Relaxed surfaces of Sc2Si2O7 (Fd-3m)

Miller indices refer to the conventional cell with roughly a = 9.3 Å. A slab's termination, or an adsorbate's site, needn't be the most stable one. Unless it was free, the lattice is the bulk crystal's, which may come from another functional.

A (100) slab with Si2O4 beyond the crystal's formula (32 O, 8 Sc and 10 Si atoms), relaxed in r2SCAN:
50
Lattice="6.5664 0 0 0 6.5664 0 0 0 26.5079" pbc="T T F"
O 3.353 4.821 7.462
O 4.76 0.33 7.819
Si 4.606 5.301 8.374
Sc 1.794 5.135 8.686
O 4.931 3.069 8.795
Si 4.83 1.481 8.93
O 6.19 5.106 8.897
O 1.596 3.49 9.712
O 6.173 1.228 9.84
O 3.722 5.315 9.826
O 3.546 1.311 9.906
O 1.597 6.44 10.318
Sc 6.311 3.428 10.355
Sc 3.042 3.167 11.031
Si 3.245 6.553 11.002
Si 0.071 0.133 11.087
O 4.936 0.011 11.673
O 4.894 3.272 11.946
O 0.275 5.216 11.963
O 2.909 1.274 12.122
O 0.35 1.369 12.135
O 2.958 5.263 12.148
O 1.751 3.298 12.656
Si 1.642 1.642 13.254
Sc 4.925 1.642 13.254
Si 1.642 4.925 13.254
Sc 4.925 4.925 13.254
O 1.533 6.551 13.852
O 2.933 1.915 14.373
O 0.374 2.009 14.386
O 0.325 4.586 14.36
O 3.008 4.634 14.545
O 4.956 0.011 14.562
O 4.914 3.272 14.835
Si 3.212 3.15 15.421
Sc 0.242 0.116 15.477
Si 0.038 3.296 15.506
O 1.686 3.41 16.19
Sc 3.538 6.422 16.153
O 6.304 1.972 16.602
O 3.676 2.055 16.668
O 6.127 4.535 16.681
O 1.687 6.359 16.796
Si 5.019 1.802 17.577
O 3.659 4.743 17.611
O 4.918 0.214 17.713
Sc 1.489 4.715 17.822
Si 5.243 4.548 18.134
O 5.09 2.953 18.689
O 6.497 5.028 19.046

A (100) slab (35 O, 10 Sc and 10 Si atoms), relaxed in r2SCAN:
55
Lattice="6.5664 0 0 0 6.5664 0 0 0 28.8295" pbc="T T F"
O 3.5 2.615 7.609
O 3.395 5.441 7.663
Sc 3.583 0.696 8.413
Si 3.489 4.016 8.434
O 2.148 3.927 9.509
O 4.79 4.357 9.466
O 1.924 0.365 9.683
O 3.918 2.088 9.934
O 4.974 0.077 10.296
Sc 2.062 2.125 10.565
Si 4.938 5.026 10.943
Sc 1.698 5.353 10.894
Si 4.862 1.569 11.162
O 5.039 3.296 11.71
O 6.34 5.295 11.874
O 6.286 1.325 12.048
O 3.602 5.308 11.95
O 1.69 3.406 12.099
O 3.605 1.348 12.237
O 1.685 6.556 12.67
Sc 6.557 3.24 13.131
Si 0.066 0.016 13.221
Si 3.284 6.559 13.299
Sc 3.227 3.208 13.373
O 4.963 6.479 13.836
O 0.362 5.211 14.31
O 0.338 1.304 14.415
O 4.955 3.253 14.415
O 3.001 5.207 14.415
O 2.997 1.279 14.52
O 1.729 3.245 14.993
Si 1.649 4.924 15.531
Sc 5 4.981 15.457
Si 1.625 1.576 15.609
Sc 4.968 1.651 15.699
O 1.652 6.523 16.159
O 0.294 4.603 16.592
O 4.802 6.518 16.731
O 0.316 1.922 16.782
O 2.9 4.606 16.879
O 2.913 1.868 16.955
O 4.912 3.169 17.12
Si 0.073 3.346 17.668
Si 3.182 3.27 17.887
Sc 2.855 6.51 17.936
Sc 6.083 6.147 18.265
O 1.565 3.234 18.533
O 6.12 4.29 18.896
O 1.276 6.284 19.146
O 4.281 6.06 19.32
O 3.851 3.418 19.363
Sc 0.945 4.625 20.416
Si 4.192 4.719 20.396
O 5.593 4.708 21.22
O 2.767 4.813 21.166

A (100) slab with Si6O13 beyond the crystal's formula (62 O, 14 Sc and 20 Si atoms), relaxed in r2SCAN:
96
Lattice="9.2863 0 0 0 9.2863 0 0 0 26.5079" pbc="T T F"
O 9.096 1.954 6.706
Si 1.017 2.648 7.652
O 2.546 2.316 7.913
Si 8.241 1.449 8.024
O 0.597 4.108 8.101
O 5.387 6.699 8.278
O 7.004 2.395 8.385
O 8.071 9.192 8.491
O 5.114 4.101 8.839
O 8.112 6.198 8.793
O 0.359 1.648 8.955
O 1.195 8.301 9.147
Si 4.636 5.636 9.219
O 3.034 6.102 9.158
Sc 6.881 7.582 9.188
Si 6.166 3.106 9.6
Sc 9.07 4.895 9.766
Si 0.039 0.048 9.938
Si 2.127 7.227 9.921
Sc 2.461 2.289 9.983
O 5.52 2.021 10.599
O 7.249 3.911 10.578
O 8.197 1.139 10.741
O 5.137 5.775 10.76
O 5.876 8.256 10.84
O 1.158 6.261 10.888
O 8.627 8.088 10.871
O 1.246 0.704 10.99
O 1.035 3.503 10.953
O 3.617 3.597 11.001
O 3.022 8.047 11.004
O 3.421 1.222 11.503
O 8.165 5.774 11.588
Sc 7.009 0.033 11.972
Si 4.559 2.411 11.991
Si 2.357 0.039 12.14
Sc 0.094 2.173 12.127
Si 9.247 6.999 12.126
Sc 4.726 7.209 12.108
Sc 2.25 4.593 12.237
Si 7.023 4.685 12.168
O 5.752 3.601 12.636
O 1.16 8.163 12.754
O 5.369 1.225 13.115
O 6.266 5.853 13.194
O 8.126 1.156 13.254
O 3.482 3.067 13.254
O 8.126 3.844 13.254
O 0.699 5.853 13.314
O 3.482 5.897 13.254
O 8.126 7.722 13.254
O 3.482 8.681 13.254
O 1.596 1.225 13.393
O 5.805 8.163 13.754
O 1.213 3.601 13.872
Sc 4.715 4.593 14.271
Si 9.228 4.685 14.34
Si 4.608 0.039 14.368
Sc 6.871 2.173 14.381
Si 7.004 6.999 14.382
Sc 2.239 7.209 14.4
Sc 9.242 0.033 14.536
Si 2.406 2.411 14.516
O 8.087 5.774 14.92
O 3.543 1.222 15.005
O 5.718 0.704 15.518
O 3.348 3.597 15.506
O 3.943 8.047 15.504
O 5.93 3.503 15.555
O 5.807 6.261 15.62
O 7.624 8.088 15.637
O 1.828 5.775 15.748
O 1.089 8.256 15.668
O 8.054 1.139 15.767
O 1.444 2.021 15.909
O 9.002 3.911 15.929
Sc 4.504 2.289 16.525
Si 6.925 0.048 16.57
Si 4.838 7.227 16.587
Sc 7.181 4.895 16.742
Si 0.799 3.106 16.908
Si 2.329 5.636 17.289
Sc 0.084 7.582 17.32
O 3.931 6.102 17.35
O 5.77 8.301 17.361
O 6.606 1.648 17.553
O 1.851 4.101 17.669
O 8.14 6.198 17.715
O 8.18 9.192 18.017
O 9.247 2.395 18.123
O 1.577 6.699 18.23
O 6.368 4.108 18.407
Si 8.01 1.449 18.484
O 4.419 2.316 18.595
Si 5.948 2.648 18.856
O 7.155 1.954 19.802

A (100) slab with Si6O13 beyond the crystal's formula (62 O, 14 Sc and 20 Si atoms, net moment 2 μB), relaxed in r2SCAN:
96
Lattice="9.2863 0 0 0 9.2863 0 0 0 26.5079" pbc="T T F"
O 9.137 1.91 6.672
Si 1.028 2.645 7.638
O 2.572 2.411 7.891
Si 8.305 1.362 7.984
O 0.485 4.061 8.109
O 7.046 2.264 8.382
O 5.704 6.529 8.45
O 8.149 9.12 8.487
O 8.551 6.394 8.686
O 0.43 1.575 8.903
O 5.254 3.995 8.943
O 1.329 8.267 9.149
Si 4.886 5.528 9.404
O 3.311 6.083 9.358
Sc 7.036 7.552 9.378
Si 6.318 2.987 9.649
Sc 9.177 4.845 9.831
Si 0.137 0.044 9.916
Sc 2.533 2.305 9.965
Si 2.251 7.197 9.956
O 7.403 3.838 10.575
O 8.259 1.148 10.707
O 5.664 1.961 10.721
O 8.707 8.081 10.812
O 1.088 3.508 10.907
O 5.513 5.65 10.937
O 1.237 6.223 10.852
O 5.911 8.276 10.881
O 1.308 0.727 10.958
O 3.676 3.604 10.971
O 3.094 8.058 11.039
O 3.476 1.242 11.494
O 8.133 5.859 11.494
Sc 6.886 0.292 11.906
Si 4.56 2.463 12.016
Si 2.393 0.063 12.114
Sc 0.071 2.239 12.102
Si 6.942 4.797 12.097
Si 9.219 7.061 12.133
Sc 2.281 4.603 12.208
Sc 4.801 7.222 12.175
O 5.755 3.64 12.657
O 1.178 8.2 12.718
O 5.356 1.282 13.168
O 0.681 5.906 13.243
O 8.126 1.22 13.254
O 1.609 1.282 13.34
O 3.482 3.102 13.254
O 8.126 3.965 13.254
O 3.482 5.914 13.254
O 6.284 5.906 13.265
O 8.126 7.767 13.254
O 3.482 8.711 13.254
O 5.787 8.2 13.79
O 1.21 3.64 13.851
Sc 4.684 4.603 14.3
Sc 2.163 7.222 14.333
Si 4.571 0.063 14.394
Sc 6.894 2.239 14.406
Si 0.023 4.797 14.411
Si 7.032 7.061 14.375
Si 2.404 2.463 14.491
Sc 0.079 0.292 14.602
O 3.489 1.242 15.014
O 8.118 5.859 15.014
O 3.289 3.604 15.536
O 3.87 8.058 15.469
O 5.657 0.727 15.55
O 5.877 3.508 15.601
O 1.452 5.65 15.571
O 1.054 8.276 15.626
O 5.727 6.223 15.656
O 7.544 8.081 15.696
O 7.992 1.148 15.801
O 1.301 1.961 15.787
O 8.848 3.838 15.933
Sc 4.431 2.305 16.543
Si 6.828 0.044 16.592
Si 4.713 7.197 16.552
Sc 7.075 4.845 16.677
Si 0.647 2.987 16.859
Si 2.078 5.528 17.104
Sc 9.215 7.552 17.13
O 3.653 6.083 17.15
O 5.636 8.267 17.358
O 6.535 1.575 17.605
O 1.711 3.995 17.565
O 7.7 6.394 17.822
O 8.102 9.12 18.021
O 9.206 2.264 18.126
O 1.261 6.529 18.058
O 6.48 4.061 18.399
Si 7.946 1.362 18.524
O 4.392 2.411 18.617
Si 5.936 2.645 18.87
O 7.114 1.91 19.836

A (100) slab with Sc6O18 beyond the crystal's formula (88 O, 26 Sc and 20 Si atoms, net moment 2 μB), relaxed in r2SCAN:
134
Lattice="6.5664 0 0 0 13.1328 0 0 0 32.0998" pbc="T T F"
O 3.281 5.11 7.917
O 3.199 8.516 7.909
Sc 3.107 6.794 8.777
Sc 3.33 3.735 9.226
Sc 3.315 9.823 9.295
O 6.554 6.211 9.44
O 0.078 13.052 9.694
O 6.424 1.23 9.781
O 1.374 12.811 10.036
O 3.319 1.777 10.059
O 1.471 3.728 10.215
O 5.141 3.733 10.248
O 1.195 6.444 10.21
O 5.407 6.447 10.255
O 1.499 10.044 10.31
O 3.29 8.09 10.416
O 5.137 10.011 10.37
O 3.296 5.222 10.755
O 3.355 11.53 10.761
Sc 1.719 1.929 11.164
Sc 4.815 1.969 11.299
Si 1.668 4.973 11.388
Si 4.931 4.99 11.391
Si 1.712 11.381 11.382
Si 4.868 11.278 11.522
Sc 4.842 8.304 11.566
Sc 1.738 8.383 11.565
O 6.56 11.562 11.859
O 0.017 4.999 12.036
O 0.019 1.699 12.42
O 1.973 12.753 12.47
O 4.631 12.762 12.459
O 1.996 3.7 12.566
O 4.589 3.72 12.584
O 1.965 6.287 12.585
O 4.621 6.293 12.597
O 0.013 8.241 12.609
O 1.967 10.215 12.691
O 4.629 10.167 12.765
O 3.304 1.692 12.919
O 3.274 8.254 13.155
Sc 0.082 13.101 13.479
Si 3.279 0.046 13.612
Sc 0.034 6.504 13.643
Sc 0.014 3.233 13.712
Si 3.284 3.326 13.701
Si 3.282 6.588 13.785
Si 3.262 9.88 13.871
Sc 6.537 9.723 13.965
O 3.28 4.955 14.429
O 3.28 11.525 14.434
O 1.964 0.419 14.726
O 4.573 0.367 14.786
O 1.984 2.98 14.847
O 4.57 2.963 14.844
O 0 11.524 14.842
O 6.557 4.912 14.87
O 1.952 6.917 14.928
O 4.574 6.925 14.949
O 1.965 9.522 15.002
O 4.557 9.541 15.041
O 6.559 1.694 15.283
O 6.546 8.243 15.457
Si 1.633 1.645 15.934
Sc 4.846 11.622 15.935
Si 4.926 1.67 15.953
Sc 1.634 4.893 16.047
Sc 4.917 4.961 16.053
Si 1.629 8.184 16.144
Si 4.9 8.204 16.172
Sc 1.56 11.366 16.167
O 3.274 1.606 16.646
O 3.257 8.158 16.819
O 1.295 0.307 17.079
O 5.271 0.334 17.078
O 1.305 2.926 17.159
O 5.247 2.935 17.168
O 3.269 4.939 17.229
O 1.279 6.889 17.257
O 5.26 6.871 17.255
O 1.273 9.483 17.299
O 3.282 11.459 17.257
O 5.231 9.429 17.393
O 0.001 4.896 17.67
O 6.547 11.459 17.664
Sc 3.255 0.122 18.144
Si 0.005 13.106 18.228
Si 6.565 3.264 18.315
Si 6.558 6.525 18.4
Sc 3.225 6.617 18.39
Sc 3.273 3.343 18.452
Si 6.554 9.803 18.49
Sc 3.349 9.88 18.62
O 0.008 1.597 18.946
O 0.001 8.157 19.186
O 5.229 12.818 19.348
O 1.327 12.772 19.391
O 3.276 1.61 19.495
O 1.324 3.563 19.508
O 5.235 3.556 19.509
O 1.296 6.147 19.521
O 5.271 6.129 19.528
O 1.326 10.231 19.6
O 3.277 8.152 19.681
O 5.233 10.223 19.67
O 3.274 4.852 20.062
O 3.307 11.429 20.232
Sc 1.545 1.477 20.528
Sc 5.01 1.544 20.544
Si 4.995 11.717 20.595
Si 1.623 4.879 20.704
Si 4.927 4.856 20.713
Si 1.586 11.596 20.695
Sc 5.031 7.858 20.82
Sc 1.558 7.942 20.919
O 6.566 4.627 21.344
O 6.515 11.458 21.335
O 0 1.761 21.69
O 4.728 12.969 21.75
O 4.447 3.399 21.841
O 1.801 12.94 21.768
O 2.096 3.406 21.887
O 1.821 6.13 21.871
O 4.718 6.105 21.866
O 6.535 8.07 22.045
O 1.92 10.165 22.04
O 3.428 8.611 22.325
O 3.215 9.924 22.393
O 3.306 3.638 22.657
Sc 0.003 0.023 22.805
Sc 6.543 6.109 22.874
Sc 0.235 3.048 23.331
O 0.153 1.324 24.194
O 0.041 4.734 24.184

A (100) slab with O beyond the crystal's formula (36 O, 10 Sc and 10 Si atoms), relaxed in r2SCAN:
56
Lattice="6.5664 0 0 0 6.5664 0 0 0 26.5079" pbc="T T F"
O 3.443 3.272 7.292
O 0.66 1.541 7.495
O 5.88 3.98 7.728
O 4.358 6.052 7.666
Si 4.274 4.451 7.999
Sc 2.731 1.59 8.106
Si 0.167 2.794 8.439
Sc 6.213 6.528 8.735
O 1.56 3.158 9.182
O 1.604 0.049 9.54
O 5.916 1.935 9.557
O 3.885 4.463 9.636
O 3.504 1.841 9.906
O 6.403 4.789 9.985
O 4.961 6.557 10.397
Sc 1.898 4.776 10.504
Sc 1.752 1.455 11.043
Si 4.858 1.627 10.953
Si 4.982 4.917 10.993
O 4.936 3.256 11.625
O 6.247 1.278 12
O 1.657 3.289 11.998
O 3.586 5.248 12.003
O 3.621 1.316 12.186
O 6.131 5.211 12.277
O 1.644 6.556 12.575
Si 0 0 13.254
Si 3.283 0 13.254
Sc 0 3.283 13.254
Sc 3.283 3.283 13.254
O 4.923 0.01 13.933
O 0.435 1.355 14.231
O 2.945 5.25 14.321
O 2.981 1.318 14.505
O 4.91 3.278 14.51
O 0.32 5.288 14.508
O 1.63 3.31 14.883
Si 1.584 1.649 15.515
Sc 4.814 5.112 15.465
Si 1.708 4.939 15.555
Sc 4.669 1.79 16.004
O 1.606 0.009 16.11
O 0.164 1.777 16.523
O 3.063 4.726 16.602
O 2.681 2.103 16.872
O 0.65 4.631 16.951
O 4.962 6.517 16.968
O 5.007 3.409 17.326
Sc 0.354 0.038 17.773
Si 6.4 3.772 18.069
Sc 3.835 4.977 18.402
Si 2.292 2.115 18.509
O 2.209 0.514 18.842
O 0.687 2.587 18.78
O 5.906 5.026 19.013
O 3.123 3.294 19.216

A (100) slab with O beyond the crystal's formula (36 O, 10 Sc and 10 Si atoms, net moment 2 μB), relaxed in r2SCAN:
56
Lattice="6.5664 0 0 0 6.5664 0 0 0 26.5079" pbc="T T F"
O 3.521 3.272 7.292
O 0.642 1.556 7.498
O 4.338 6.087 7.666
O 5.925 4.081 7.834
Si 4.279 4.489 8.007
Sc 2.772 1.605 8.136
Si 0.181 2.806 8.446
Sc 6.214 6.558 8.753
O 1.577 3.196 9.152
O 1.584 0.036 9.55
O 5.925 1.965 9.574
O 3.895 4.485 9.637
O 3.491 1.854 9.921
O 6.423 4.755 10.065
O 4.999 6.561 10.405
Sc 1.947 4.766 10.5
Sc 1.764 1.454 11.049
Si 4.849 1.628 10.958
Si 4.94 4.934 10.999
O 4.908 3.272 11.638
O 6.244 1.315 12.042
O 1.661 3.294 11.995
O 3.566 5.265 11.995
O 3.622 1.315 12.195
O 6.152 5.218 12.222
O 1.641 0.024 12.6
Si 0 0 13.254
Si 3.283 0 13.254
Sc 0 3.283 13.254
Sc 3.283 3.283 13.254
O 4.926 6.542 13.908
O 0.414 1.348 14.286
O 2.945 5.252 14.313
O 3 1.302 14.513
O 4.906 3.273 14.513
O 0.322 5.252 14.466
O 1.659 3.295 14.87
Si 1.627 1.632 15.509
Sc 4.803 5.113 15.459
Si 1.717 4.939 15.55
Sc 4.619 1.8 16.008
O 1.568 0.005 16.103
O 0.144 1.811 16.443
O 3.075 4.712 16.587
O 2.671 2.081 16.871
O 0.641 4.601 16.934
O 4.983 6.53 16.957
O 4.989 3.371 17.356
Sc 0.352 0.008 17.755
Si 6.386 3.761 18.062
Sc 3.794 4.962 18.372
Si 2.288 2.078 18.501
O 0.641 2.486 18.674
O 2.228 0.48 18.842
O 5.924 5.01 19.01
O 3.046 3.294 19.216
